Relaxed structures from a DFT study of Hf in place of Ga at the 180° domain wall on (10-10) in wurtzite GaN

They can include metastable forms and reference structures, such as a clean host or a free molecule. Learned potentials proposed many of the starting structures, and made any amorphous part.

The defect with the wall at one place (Ga107HfN108, charge +1), relaxed in r2SCAN+rVV10:
216
Lattice="10.3488 0 0 0 9.5308 0 0.0003 1.5883 24.8542" pbc="T T T"
N 2.847 2.295 0.97
Ga 4.826 2.295 0.987
N 8.02 2.295 0.973
Ga 9.999 2.294 0.99
N 2.847 5.471 0.972
Ga 4.826 5.471 0.988
N 8.019 5.472 0.977
Ga 9.998 5.472 0.997
N 2.847 8.649 0.97
Ga 4.826 8.649 0.987
N 8.02 8.649 0.973
Ga 9.999 8.649 0.99
N 0.28 0.706 1.866
Ga 2.22 0.706 1.852
N 5.454 0.706 1.865
Ga 7.393 0.706 1.854
N 0.28 3.882 1.868
Ga 2.22 3.883 1.853
N 5.453 3.882 1.866
Ga 7.392 3.882 1.855
N 0.28 7.061 1.868
Ga 2.22 7.06 1.853
N 5.453 7.061 1.866
Ga 7.392 7.061 1.855
N 2.858 0.706 3.692
Ga 4.804 0.706 3.706
N 8.032 0.706 3.693
Ga 9.978 0.706 3.707
N 2.858 3.883 3.693
Ga 4.804 3.883 3.707
N 8.032 3.882 3.694
Ga 9.978 3.882 3.708
N 2.858 7.06 3.693
Ga 4.804 7.06 3.707
N 8.032 7.06 3.695
Ga 9.978 7.061 3.708
N 0.271 2.294 4.611
Ga 2.217 2.294 4.599
N 5.445 2.294 4.611
Ga 7.391 2.294 4.601
N 0.271 5.471 4.609
Ga 2.217 5.471 4.599
N 5.445 5.471 4.61
Ga 7.391 5.471 4.6
N 0.271 8.649 4.61
Ga 2.217 8.649 4.599
N 5.445 8.649 4.61
Ga 7.391 8.649 4.6
N 2.868 2.295 6.438
N 8.042 2.295 6.439
N 2.868 5.471 6.437
N 8.041 5.471 6.438
N 2.868 8.649 6.437
N 8.042 8.649 6.438
Ga 4.807 2.295 6.453
Ga 9.981 2.294 6.453
Ga 4.807 5.471 6.453
Ga 9.981 5.471 6.451
Ga 4.807 8.649 6.453
Ga 9.981 8.649 6.451
N 0.261 0.706 7.33
Ga 2.24 0.706 7.319
N 5.434 0.706 7.332
Ga 7.413 0.706 7.319
N 0.261 3.883 7.329
Ga 2.24 3.883 7.318
N 5.434 3.883 7.332
Ga 7.413 3.883 7.319
N 0.262 7.06 7.326
Ga 2.241 7.06 7.316
N 5.434 7.06 7.331
Ga 7.413 7.06 7.317
Ga 0.327 0.706 9.265
N 2.306 0.706 9.265
Ga 5.502 0.706 9.269
N 7.48 0.706 9.265
Ga 0.327 3.884 9.265
N 2.306 3.883 9.265
Ga 5.502 3.883 9.269
N 7.48 3.883 9.265
Ga 0.327 7.06 9.259
N 2.306 7.06 9.263
Ga 5.501 7.06 9.268
N 7.479 7.06 9.263
Ga 2.935 2.295 10.135
Ga 8.108 2.295 10.134
Ga 2.935 5.473 10.134
Ga 8.108 5.473 10.133
Ga 2.935 8.647 10.134
Ga 8.108 8.647 10.133
N 4.875 2.295 10.161
N 10.048 2.295 10.154
N 4.875 5.472 10.159
N 10.048 5.474 10.151
N 4.875 8.648 10.159
N 10.048 8.646 10.151
Ga 0.356 2.295 11.976
N 2.3 2.295 11.988
Ga 5.529 2.295 11.988
N 7.475 2.295 11.988
Ga 0.356 5.48 11.972
N 2.3 5.474 11.987
Ga 5.528 5.474 11.986
N 7.473 5.474 11.984
Ga 0.356 8.64 11.972
N 2.3 8.646 11.987
Ga 5.528 8.646 11.986
N 7.473 8.646 11.984
Ga 2.941 3.885 12.885
N 4.888 3.884 12.904
Ga 8.109 3.888 12.883
N 10.06 3.891 12.881
Ga 2.94 7.06 12.895
N 4.888 7.06 12.908
Ga 8.11 7.06 12.893
N 10.062 7.06 12.904
Ga 2.941 10.235 12.885
N 4.888 10.236 12.904
Ga 8.109 10.233 12.883
N 10.06 10.229 12.88
Ga 0.362 3.914 14.684
N 2.307 3.883 14.739
Ga 5.529 3.894 14.728
N 7.476 3.894 14.73
Ga 0.356 7.06 14.727
N 2.302 7.06 14.741
Ga 5.53 7.06 14.733
N 7.481 7.06 14.739
Ga 0.362 10.206 14.684
N 2.307 10.237 14.739
Ga 5.529 10.226 14.728
N 7.476 10.226 14.73
Ga 2.98 2.295 15.621
Ga 8.072 2.295 15.612
N 10.04 2.295 15.561
N 4.917 2.295 15.658
Ga 2.946 5.476 15.651
N 4.891 5.473 15.659
Ga 8.116 5.475 15.651
N 10.07 5.468 15.661
Ga 2.946 8.645 15.651
N 4.891 8.647 15.659
Ga 8.115 8.645 15.652
N 10.07 8.652 15.661
Hf 0.318 2.295 17.493
N 2.359 2.295 17.494
Ga 5.545 2.295 17.494
N 7.527 2.295 17.493
Ga 0.364 5.514 17.491
N 2.31 5.47 17.494
Ga 5.529 5.481 17.489
N 7.477 5.481 17.488
Ga 0.364 8.606 17.491
N 2.309 8.65 17.494
Ga 5.529 8.639 17.489
N 7.477 8.639 17.488
Ga 2.982 3.91 18.431
N 4.918 3.884 18.416
Ga 8.072 3.916 18.436
Ga 2.949 7.06 18.421
N 4.893 7.06 18.416
Ga 8.113 7.06 18.42
N 10.064 7.06 18.425
Ga 2.981 10.211 18.431
N 4.918 10.236 18.416
Ga 8.072 10.204 18.436
N 10.039 3.961 18.466
N 10.039 10.159 18.466
N 2.307 3.885 20.248
N 2.302 7.06 20.248
N 7.479 7.06 20.249
N 2.307 10.235 20.248
Ga 0.36 3.908 20.313
Ga 5.527 3.885 20.271
N 7.475 3.885 20.263
Ga 0.355 7.06 20.27
Ga 5.528 7.06 20.259
Ga 0.36 10.212 20.313
Ga 5.527 10.235 20.271
N 7.475 10.235 20.263
Ga 2.947 2.295 21.172
N 4.889 2.295 21.169
Ga 8.118 2.295 21.174
N 10.068 2.295 21.168
Ga 2.948 5.477 21.174
N 4.89 5.474 21.17
Ga 8.116 5.478 21.178
N 10.062 5.485 21.192
Ga 2.948 8.642 21.174
N 4.89 8.646 21.17
Ga 8.116 8.642 21.178
N 10.062 8.635 21.192
Ga 0.35 2.295 23.032
N 2.289 2.294 22.995
Ga 5.524 2.295 23.023
N 7.465 2.295 22.998
Ga 0.351 5.477 23.041
N 2.29 5.472 22.998
Ga 5.523 5.473 23.024
N 7.463 5.473 23.002
Ga 0.351 8.643 23.041
N 2.29 8.648 22.998
Ga 5.523 8.647 23.024
N 7.463 8.647 23.002
Ga 2.917 3.883 23.89
N 4.895 3.883 23.892
Ga 8.089 3.884 23.893
N 10.069 3.883 23.895
Ga 2.918 7.06 23.893
N 4.895 7.06 23.894
Ga 8.088 7.06 23.898
N 10.068 7.06 23.907
Ga 2.918 10.237 23.89
N 4.895 10.237 23.892
Ga 8.089 10.236 23.893
N 10.069 10.237 23.895

The defect with the wall at one place (Ga107HfN108, charge +1), relaxed in r2SCAN+rVV10:
216
Lattice="10.3488 0 0 0 9.5308 0 0.0003 1.5883 24.8542" pbc="T T T"
N 2.865 2.294 0.967
Ga 4.843 2.294 0.972
N 8.038 2.294 0.967
Ga 10.017 2.294 0.964
N 2.864 5.471 0.969
Ga 4.842 5.471 0.974
N 8.038 5.471 0.969
Ga 10.017 5.47 0.969
N 2.864 8.648 0.969
Ga 4.842 8.648 0.973
N 8.038 8.648 0.969
Ga 10.017 8.648 0.969
Ga 2.236 0.707 1.837
Ga 7.408 0.707 1.838
Ga 2.236 3.881 1.837
Ga 7.408 3.881 1.838
Ga 2.236 7.059 1.838
Ga 7.409 7.059 1.839
N 0.296 0.708 1.855
N 5.469 0.706 1.863
N 0.296 3.88 1.855
N 5.469 3.882 1.863
N 0.296 7.059 1.857
N 5.469 7.059 1.864
N 2.871 0.708 3.688
Ga 4.816 0.708 3.69
N 8.044 0.708 3.691
Ga 9.988 0.714 3.676
N 2.871 3.879 3.688
Ga 4.816 3.88 3.69
N 8.044 3.88 3.691
Ga 9.988 3.874 3.676
N 2.869 7.059 3.692
Ga 4.814 7.059 3.692
N 8.044 7.059 3.692
Ga 9.988 7.059 3.68
N 0.282 2.294 4.608
Ga 2.234 2.294 4.597
N 5.456 2.294 4.612
Ga 7.404 2.294 4.599
N 0.284 5.463 4.585
Ga 2.235 5.467 4.587
N 5.456 5.47 4.608
Ga 7.403 5.468 4.59
N 5.456 8.649 4.608
Ga 7.403 8.65 4.59
N 0.284 8.656 4.585
Ga 2.235 8.652 4.587
N 2.863 2.294 6.444
Ga 4.814 2.294 6.438
N 8.042 2.294 6.445
Ga 9.988 2.294 6.431
Ga 9.982 5.44 6.388
N 2.868 5.46 6.434
Ga 4.815 5.46 6.432
N 8.037 5.471 6.443
N 8.037 8.647 6.443
N 2.868 8.659 6.434
Ga 4.815 8.659 6.432
Ga 9.982 8.679 6.388
N 0.304 7.059 7.265
Ga 2.272 7.059 7.317
Ga 7.364 7.059 7.325
N 0.274 0.702 7.365
Ga 2.228 0.709 7.356
N 5.453 0.707 7.364
Ga 7.398 0.709 7.355
N 0.274 3.886 7.365
Ga 2.229 3.879 7.356
N 5.453 3.881 7.364
Ga 7.398 3.878 7.355
N 5.427 7.059 7.362
N 2.867 0.715 9.192
Ga 4.815 0.715 9.193
N 8.034 0.704 9.199
Ga 9.98 0.748 9.196
Ga 9.98 3.84 9.196
N 2.868 3.873 9.193
Ga 4.815 3.873 9.193
N 8.034 3.884 9.199
N 2.817 7.059 9.197
Ga 4.8 7.059 9.199
N 7.985 7.059 9.198
Hf 10.026 7.059 9.198
N 0.28 2.294 10.13
Ga 2.231 2.294 10.124
N 5.452 2.294 10.12
Ga 7.395 2.294 10.125
Ga 2.273 5.438 10.141
Ga 7.363 5.444 10.136
N 5.426 5.47 10.12
N 5.426 8.649 10.12
Ga 2.272 8.681 10.141
Ga 7.362 8.674 10.136
N 0.305 5.393 10.17
N 0.305 8.726 10.17
N 2.865 2.294 11.954
Ga 4.816 2.294 11.963
N 8.042 2.294 11.952
Ga 9.99 2.294 11.974
Ga 9.984 5.446 12.018
N 2.869 5.469 11.968
Ga 4.817 5.469 11.975
N 8.038 5.469 11.952
Ga 4.817 8.649 11.975
N 8.037 8.649 11.952
N 2.869 8.65 11.968
Ga 9.984 8.673 12.017
N 0.282 3.869 12.896
Ga 2.229 3.876 12.883
N 5.454 3.88 12.874
Ga 7.396 3.876 12.878
N 0.276 7.059 12.873
Ga 2.226 7.059 12.878
N 5.455 7.059 12.873
Ga 7.397 7.059 12.876
N 0.282 10.249 12.896
Ga 2.229 10.243 12.883
N 5.454 10.238 12.874
Ga 7.396 10.242 12.878
N 2.881 3.881 14.707
Ga 4.821 3.881 14.728
N 8.054 3.882 14.702
Ga 9.993 3.877 14.745
N 2.879 7.059 14.702
Ga 4.82 7.059 14.728
N 8.055 7.059 14.699
Ga 9.994 7.059 14.737
N 2.881 10.238 14.707
Ga 4.821 10.237 14.728
N 8.054 10.237 14.702
Ga 9.993 10.242 14.745
N 0.276 2.294 15.612
Ga 2.256 2.294 15.602
N 5.449 2.294 15.598
Ga 7.426 2.294 15.597
N 0.275 5.471 15.6
Ga 2.255 5.47 15.597
N 5.449 5.471 15.596
Ga 7.427 5.471 15.594
N 0.275 8.648 15.6
Ga 2.255 8.648 15.597
N 5.449 8.648 15.596
Ga 7.427 8.648 15.594
N 2.325 2.294 17.536
Ga 5.518 2.294 17.547
N 7.497 2.294 17.531
Ga 0.345 5.471 17.549
N 2.323 5.471 17.531
Ga 5.518 5.471 17.545
N 7.497 5.471 17.529
Ga 0.345 8.647 17.549
N 2.323 8.648 17.531
Ga 5.518 8.648 17.545
N 7.497 8.648 17.528
Ga 0.346 2.294 17.556
Ga 2.952 3.883 18.414
N 4.891 3.883 18.424
Ga 8.124 3.883 18.411
N 10.064 3.884 18.427
Ga 2.951 7.059 18.412
N 4.89 7.059 18.424
Ga 8.124 7.059 18.411
N 10.064 7.059 18.425
Ga 2.952 10.235 18.414
N 4.891 10.236 18.424
Ga 8.124 10.236 18.411
N 10.064 10.235 18.427
Ga 0.365 3.883 20.267
N 2.312 3.883 20.253
Ga 5.54 3.883 20.265
N 7.486 3.882 20.251
Ga 0.365 7.06 20.265
N 2.312 7.059 20.252
Ga 5.54 7.059 20.265
N 7.486 7.06 20.251
Ga 0.365 10.235 20.267
N 2.312 10.236 20.253
Ga 5.54 10.236 20.265
N 7.486 10.236 20.251
Ga 2.953 2.294 21.158
N 4.899 2.294 21.168
Ga 8.127 2.294 21.157
N 10.073 2.294 21.168
Ga 2.953 5.471 21.159
N 4.899 5.471 21.169
Ga 8.127 5.471 21.157
N 10.073 5.472 21.168
Ga 2.953 8.647 21.159
N 4.899 8.648 21.169
Ga 8.127 8.648 21.158
N 10.073 8.647 21.169
Ga 0.363 2.293 23.01
N 2.302 2.293 22.996
Ga 5.537 2.293 23.011
N 7.476 2.293 22.995
Ga 0.363 5.471 23.01
N 2.302 5.471 22.997
Ga 5.537 5.471 23.011
N 7.476 5.471 22.995
Ga 0.363 8.648 23.011
N 2.302 8.648 22.997
Ga 5.537 8.648 23.012
N 7.476 8.648 22.996
Ga 2.931 3.882 23.876
N 4.91 3.882 23.889
Ga 8.103 3.882 23.875
N 10.082 3.882 23.884
Ga 2.931 7.059 23.878
N 4.91 7.059 23.891
Ga 8.104 7.059 23.877
N 10.083 7.059 23.888
Ga 2.931 10.236 23.877
N 4.91 10.236 23.89
Ga 8.104 10.236 23.876
N 10.083 10.236 23.888

The defect with the wall at one place (Ga107HfN108, charge +1), relaxed in r2SCAN+rVV10:
216
Lattice="10.3488 0 0 0 9.5308 0 0.0003 1.5883 24.8542" pbc="T T T"
N 2.852 2.295 0.966
Ga 4.831 2.295 0.974
N 8.026 2.295 0.967
Ga 10.005 2.295 0.972
N 2.852 5.472 0.967
Ga 4.831 5.472 0.974
N 8.026 5.472 0.967
Ga 10.005 5.473 0.973
N 2.852 8.649 0.967
Ga 4.831 8.649 0.974
N 8.026 8.649 0.968
Ga 10.005 8.649 0.974
Ga 2.224 0.707 1.84
Ga 7.398 0.707 1.84
Ga 2.224 3.884 1.838
Ga 7.397 3.884 1.839
Ga 2.224 7.06 1.84
Ga 7.398 7.061 1.841
N 0.284 0.707 1.858
N 5.458 0.707 1.86
N 0.285 3.884 1.855
N 5.458 3.883 1.859
N 0.285 7.06 1.859
N 5.458 7.06 1.861
N 2.862 0.707 3.688
Ga 4.809 0.707 3.693
N 8.037 0.707 3.689
Ga 9.983 0.707 3.69
N 2.863 3.884 3.686
Ga 4.808 3.883 3.692
N 8.036 3.883 3.686
Ga 9.982 3.883 3.685
N 2.862 7.06 3.688
Ga 4.809 7.06 3.694
N 8.037 7.06 3.689
Ga 9.983 7.06 3.69
N 0.275 2.298 4.598
Ga 2.221 2.297 4.585
N 5.449 2.296 4.605
Ga 7.394 2.296 4.585
N 0.275 5.469 4.598
Ga 2.221 5.47 4.585
N 5.449 5.471 4.605
Ga 7.394 5.471 4.585
N 0.275 8.649 4.601
Ga 2.221 8.649 4.584
N 5.45 8.649 4.605
Ga 7.396 8.649 4.586
N 2.872 2.299 6.432
Ga 4.811 2.298 6.44
N 8.044 2.297 6.432
Ga 9.982 2.303 6.428
N 2.872 5.468 6.432
Ga 4.811 5.469 6.44
N 8.044 5.47 6.431
Ga 9.982 5.465 6.428
N 2.873 8.649 6.431
Ga 4.813 8.649 6.439
N 8.044 8.649 6.436
Ga 9.983 8.649 6.432
N 0.27 0.713 7.301
Ga 2.251 0.708 7.299
N 5.433 0.708 7.327
Ga 7.412 0.71 7.303
N 0.261 3.884 7.328
Ga 2.241 3.884 7.312
N 5.437 3.884 7.331
Ga 7.415 3.884 7.312
N 0.27 7.054 7.301
Ga 2.251 7.059 7.299
N 5.433 7.059 7.326
Ga 7.412 7.057 7.303
Ga 0.326 0.739 9.214
Ga 0.326 7.028 9.214
N 2.306 0.706 9.26
Ga 5.501 0.717 9.259
N 7.478 0.719 9.256
Ga 0.325 3.884 9.26
N 2.302 3.883 9.265
Ga 5.502 3.884 9.264
N 7.484 3.883 9.264
Ga 5.501 7.05 9.259
N 7.478 7.048 9.256
N 2.305 7.061 9.26
Ga 2.936 2.298 10.137
Ga 8.105 2.299 10.142
Ga 2.936 5.469 10.137
Ga 8.106 5.468 10.142
Ga 2.969 8.649 10.104
Ga 8.064 8.649 10.099
N 10.021 8.649 10.054
N 4.874 2.296 10.161
N 10.052 2.292 10.165
N 4.874 5.471 10.161
N 10.052 5.475 10.165
N 4.899 8.649 10.158
Ga 0.363 2.337 11.996
N 2.304 2.293 11.991
Ga 5.526 2.304 11.993
N 7.471 2.304 11.987
Ga 0.363 5.43 11.996
N 2.304 5.473 11.991
Ga 5.526 5.463 11.993
N 7.47 5.462 11.987
Hf 0.312 8.648 11.99
N 2.35 8.649 11.99
Ga 5.543 8.649 11.997
N 7.522 8.649 11.99
Ga 2.942 3.883 12.916
N 4.886 3.883 12.913
Ga 8.105 3.883 12.917
N 10.058 3.883 12.923
Ga 2.974 7.035 12.927
Ga 8.065 7.028 12.933
N 4.911 7.06 12.912
N 4.912 10.238 12.912
Ga 2.974 10.263 12.927
Ga 8.065 10.27 12.933
N 10.035 6.983 12.964
N 10.035 10.313 12.963
N 2.3 3.883 14.745
N 7.476 3.883 14.747
N 2.304 7.059 14.745
N 2.304 10.239 14.745
Ga 0.353 3.883 14.765
Ga 5.526 3.884 14.754
Ga 0.36 7.036 14.809
Ga 5.525 7.059 14.766
N 7.472 7.058 14.761
Ga 5.525 10.239 14.766
N 7.472 10.239 14.761
Ga 0.359 10.262 14.809
Ga 2.941 2.301 15.678
N 4.887 2.297 15.666
Ga 8.109 2.301 15.682
N 10.059 2.308 15.688
Ga 2.941 5.466 15.678
N 4.887 5.47 15.666
Ga 8.109 5.466 15.682
N 10.059 5.459 15.688
Ga 2.941 8.649 15.676
N 4.886 8.649 15.666
Ga 8.111 8.649 15.678
N 10.065 8.649 15.665
Ga 0.351 2.3 17.527
N 2.298 2.295 17.501
Ga 5.523 2.296 17.511
N 7.471 2.296 17.504
Ga 0.351 5.466 17.527
N 2.298 5.471 17.501
Ga 5.523 5.471 17.511
N 7.471 5.47 17.505
Ga 0.35 8.649 17.519
N 2.297 8.649 17.498
Ga 5.524 8.649 17.511
N 7.474 8.649 17.501
Ga 2.938 3.883 18.426
N 4.885 3.883 18.418
Ga 8.109 3.883 18.429
N 10.057 3.883 18.43
Ga 2.938 7.06 18.423
N 4.885 7.06 18.415
Ga 8.11 7.06 18.424
N 10.059 7.06 18.419
Ga 2.938 10.237 18.423
N 4.885 10.237 18.415
Ga 8.11 10.238 18.424
N 10.059 10.237 18.419
N 2.296 7.06 20.249
N 2.296 10.237 20.249
Ga 0.347 3.883 20.268
N 2.296 3.883 20.252
Ga 5.521 3.883 20.26
N 7.47 3.883 20.254
Ga 0.347 7.061 20.262
Ga 5.521 7.06 20.258
N 7.47 7.06 20.251
Ga 0.347 10.237 20.262
Ga 5.521 10.237 20.258
N 7.471 10.237 20.251
Ga 2.94 2.294 21.163
N 4.885 2.294 21.166
Ga 8.114 2.294 21.164
N 10.059 2.293 21.169
Ga 2.94 5.472 21.163
N 4.884 5.472 21.166
Ga 8.114 5.472 21.164
N 10.059 5.473 21.169
Ga 2.94 8.649 21.162
N 4.885 8.649 21.165
Ga 8.114 8.649 21.163
N 10.059 8.649 21.167
Ga 0.348 2.294 23.014
N 2.288 2.294 22.995
Ga 5.523 2.294 23.012
N 7.462 2.294 22.996
Ga 0.348 5.472 23.014
N 2.288 5.472 22.995
Ga 5.522 5.472 23.012
N 7.462 5.472 22.996
Ga 0.348 8.649 23.012
N 2.288 8.649 22.994
Ga 5.522 8.649 23.011
N 7.462 8.649 22.995
Ga 2.917 3.883 23.879
N 4.896 3.883 23.887
Ga 8.091 3.883 23.879
N 10.07 3.883 23.887
Ga 2.917 7.061 23.879
N 4.896 7.061 23.887
Ga 8.091 7.061 23.88
N 10.07 7.061 23.887
Ga 2.917 10.237 23.88
N 4.896 10.237 23.888
Ga 8.091 10.237 23.88
N 10.07 10.237 23.888

The defect with the wall at one place (Ga107HfN108, charge +1), relaxed in r2SCAN+rVV10:
216
Lattice="10.3488 0 0 0 9.5308 0 0.0003 1.5883 24.8542" pbc="T T T"
N 2.853 2.294 0.967
Ga 4.832 2.295 0.974
N 8.027 2.295 0.967
Ga 10.006 2.294 0.97
N 2.853 5.472 0.968
Ga 4.832 5.472 0.974
N 8.027 5.472 0.967
Ga 10.006 5.473 0.971
N 2.853 8.649 0.968
Ga 4.832 8.649 0.974
N 8.027 8.649 0.968
Ga 10.006 8.648 0.973
Ga 2.226 0.706 1.841
Ga 7.4 0.706 1.841
Ga 2.226 3.883 1.84
Ga 7.399 3.883 1.839
Ga 2.226 7.06 1.842
Ga 7.4 7.06 1.841
N 0.286 0.707 1.857
N 5.46 0.706 1.861
N 0.287 3.883 1.852
N 5.46 3.883 1.86
N 0.286 7.06 1.857
N 5.46 7.06 1.861
N 2.864 0.706 3.689
Ga 4.809 0.706 3.692
N 8.038 0.707 3.688
Ga 9.983 0.707 3.687
N 2.865 3.883 3.687
Ga 4.81 3.883 3.692
N 8.038 3.883 3.686
Ga 9.983 3.883 3.68
N 2.864 7.06 3.689
Ga 4.809 7.06 3.693
N 8.038 7.06 3.689
Ga 9.983 7.059 3.687
N 0.279 2.299 4.594
Ga 2.228 2.296 4.592
N 5.451 2.295 4.606
Ga 7.4 2.296 4.591
N 0.279 5.468 4.594
Ga 2.228 5.47 4.592
N 5.452 5.472 4.606
Ga 7.4 5.47 4.591
N 0.278 8.649 4.597
Ga 2.227 8.649 4.592
N 5.452 8.649 4.607
Ga 7.401 8.649 4.592
N 2.866 2.298 6.438
Ga 4.815 2.297 6.435
N 8.038 2.297 6.435
Ga 9.986 2.305 6.416
N 2.866 5.469 6.438
Ga 4.815 5.47 6.435
N 8.038 5.47 6.435
Ga 9.986 5.461 6.416
N 2.864 8.649 6.439
Ga 4.813 8.649 6.435
N 8.039 8.649 6.438
Ga 9.987 8.649 6.421
N 0.281 0.717 7.324
Ga 2.226 0.71 7.329
Ga 7.39 0.709 7.329
Ga 2.221 3.883 7.338
Ga 7.395 3.883 7.339
N 0.281 7.05 7.324
Ga 2.226 7.057 7.329
Ga 7.39 7.058 7.329
N 5.447 0.706 7.358
N 0.274 3.883 7.355
N 5.451 3.883 7.358
N 5.447 7.061 7.358
Ga 9.975 0.746 9.13
Ga 9.975 7.021 9.13
N 2.874 0.708 9.185
Ga 4.822 0.708 9.196
N 8.044 0.714 9.176
N 2.871 3.883 9.184
Ga 4.812 3.883 9.192
N 8.047 3.883 9.187
Ga 9.986 3.883 9.19
N 2.874 7.059 9.185
Ga 4.822 7.059 9.196
N 8.044 7.053 9.176
N 0.247 8.649 9.97
Ga 2.264 8.649 10.032
Ga 7.428 8.649 10.047
N 0.268 2.291 10.084
Ga 2.251 2.298 10.068
N 5.434 2.296 10.083
Ga 7.412 2.298 10.066
N 0.267 5.476 10.084
Ga 2.251 5.468 10.068
N 5.434 5.471 10.083
Ga 7.412 5.468 10.066
N 5.455 8.649 10.091
Ga 0.339 2.341 12.026
N 2.314 2.295 12.017
Ga 5.497 2.302 12.021
N 7.475 2.305 12.013
Ga 0.339 5.426 12.026
N 2.314 5.471 12.017
Ga 5.497 5.464 12.021
N 7.474 5.461 12.013
Hf 0.237 8.648 11.998
N 2.299 8.649 12.017
Ga 5.537 8.649 12.023
N 7.582 8.649 12.006
Ga 2.94 3.883 12.911
N 4.875 3.883 12.919
Ga 8.103 3.883 12.909
N 10.045 3.883 12.931
Ga 2.957 7.041 12.917
Ga 8.071 7.017 12.934
N 4.894 7.068 12.912
N 4.894 10.229 12.912
Ga 2.957 10.256 12.917
Ga 8.071 10.28 12.934
N 10.03 6.963 12.976
N 10.03 10.334 12.975
N 2.296 3.883 14.746
N 7.475 3.883 14.748
N 2.304 7.059 14.746
N 2.304 10.239 14.746
Ga 0.352 3.883 14.774
Ga 5.529 3.883 14.761
Ga 0.363 7.033 14.815
Ga 5.521 7.059 14.771
N 7.467 7.058 14.761
Ga 5.522 10.238 14.771
N 7.467 10.239 14.761
Ga 0.363 10.264 14.815
Ga 2.938 2.301 15.676
N 4.884 2.297 15.666
Ga 8.106 2.301 15.682
N 10.056 2.308 15.693
Ga 2.938 5.465 15.676
N 4.884 5.469 15.666
Ga 8.106 5.465 15.682
N 10.056 5.459 15.693
Ga 2.937 8.649 15.675
N 4.883 8.649 15.667
Ga 8.108 8.649 15.676
N 10.062 8.649 15.663
Ga 0.349 2.301 17.53
N 2.297 2.295 17.502
Ga 5.521 2.296 17.512
N 7.469 2.296 17.505
Ga 0.349 5.465 17.53
N 2.297 5.471 17.502
Ga 5.521 5.471 17.512
N 7.469 5.47 17.505
Ga 0.348 8.649 17.519
N 2.295 8.649 17.499
Ga 5.523 8.649 17.512
N 7.472 8.649 17.5
Ga 2.937 3.883 18.426
N 4.883 3.883 18.418
Ga 8.107 3.883 18.429
N 10.055 3.883 18.433
Ga 2.936 7.06 18.423
N 4.883 7.061 18.416
Ga 8.108 7.06 18.424
N 10.057 7.061 18.42
Ga 2.936 10.237 18.423
N 4.883 10.237 18.416
Ga 8.108 10.238 18.424
N 10.057 10.236 18.42
N 2.295 7.06 20.25
N 2.296 10.237 20.25
Ga 0.347 3.883 20.27
N 2.296 3.883 20.252
Ga 5.52 3.883 20.26
N 7.469 3.883 20.255
Ga 0.346 7.061 20.262
Ga 5.52 7.06 20.259
N 7.47 7.06 20.251
Ga 0.346 10.236 20.262
Ga 5.52 10.237 20.259
N 7.47 10.237 20.251
Ga 2.939 2.294 21.163
N 4.884 2.294 21.166
Ga 8.113 2.294 21.164
N 10.058 2.293 21.169
Ga 2.939 5.472 21.163
N 4.884 5.472 21.166
Ga 8.113 5.472 21.164
N 10.058 5.473 21.169
Ga 2.939 8.649 21.163
N 4.884 8.649 21.166
Ga 8.113 8.649 21.163
N 10.058 8.649 21.168
Ga 0.348 2.293 23.014
N 2.288 2.294 22.995
Ga 5.522 2.294 23.012
N 7.462 2.294 22.996
Ga 0.348 5.472 23.014
N 2.288 5.472 22.996
Ga 5.522 5.472 23.012
N 7.462 5.472 22.996
Ga 0.348 8.649 23.012
N 2.288 8.649 22.995
Ga 5.522 8.649 23.011
N 7.462 8.649 22.995
Ga 2.917 3.883 23.88
N 4.896 3.883 23.887
Ga 8.091 3.883 23.879
N 10.07 3.883 23.886
Ga 2.917 7.061 23.88
N 4.896 7.06 23.887
Ga 8.091 7.061 23.88
N 10.069 7.061 23.886
Ga 2.917 10.237 23.88
N 4.896 10.237 23.888
Ga 8.091 10.237 23.881
N 10.07 10.236 23.888
